CdAlS2Cl (P2/m)

This crystal was modelled from CdGaS2Cl (P2/m; itself a randomly generated crystal) by replacing Ga by Al.

How was it computed?
Structure relaxed by r2SCAN in the program VASP. Relaxed separately: LDA (VASP) and the machine-learned potential MACE-MPA-0.

Computing times, on virtual CPUs of a shared server
Method | k-points | One run
r2SCAN (VASP) | 6×7×3 | not given
r2SCAN (GPAW) | 6×7×3 | 1.8 min on 2 CPUs
LDA (VASP) | 6×7×3 | not given
MS2 (GPAW) | 6×7×3 | 1.7 min on 2 CPUs
MACE-MPA-0 | n/a | under 1 s on 1 CPU
One run is the wall time to compute the 5-atom cell from scratch, at fixed geometry with those k-points, plus any analysis of its bands, orbitals and charges, which differs between methods.

A machine-learned potential finds that this structure, once disturbed, distorts and gains at least 147 meV per atom. The formation energy's elemental references include the S8 molecule.

Where are the atoms?
The crystal is monoclinic (P2/m). Its primitive cell in JSON:
{"lattice_angstrom": [[4.3319, 0.0, -0.0348], [0.0, 3.4503, 0.0], [-1.3561, 0.0, 7.6747]], "species": ["S", "S", "Cl", "Al", "Cd"], "fractional": [[0.6287, 0.5, 0.3292], [0.3713, 0.5, 0.6708], [0.0, 0.0, 0.0], [0.5, 0.0, 0.5], [0.5, 0.5, 0.0]]}

Al has 4 S at 2.31 Å; Cd has 4 Cl at 2.77 and 2 S at 2.52 Å.

What is known of its stability?
At 0 K, LDA finds no imaginary vibration at the zone centre, though MACE-MPA-0 finds it unstable, with imaginary vibration in a supercell of 80 atoms (down to 63i cm⁻¹).

What does the calculation predict?
Property | r2SCAN | LDA | MACE-MPA-0
Band gap (eV) | 1.78 | 1.23 | n/a
Formation energy (eV/atom) | −0.935 | −0.860 | −0.784
Volume per atom (Å³) | 22.91 | 21.57 | 23.92
Mean static permittivity | n/a | 16.2 | n/a
Bulk modulus (GPa) | n/a | 51 | 40
Harmonic-mean electron mass (m_e) | 0.280 | 0.238 | n/a

In r2SCAN the gap is indirect; the valence edge is mainly S p; the conduction edge is mainly Cd s and S s.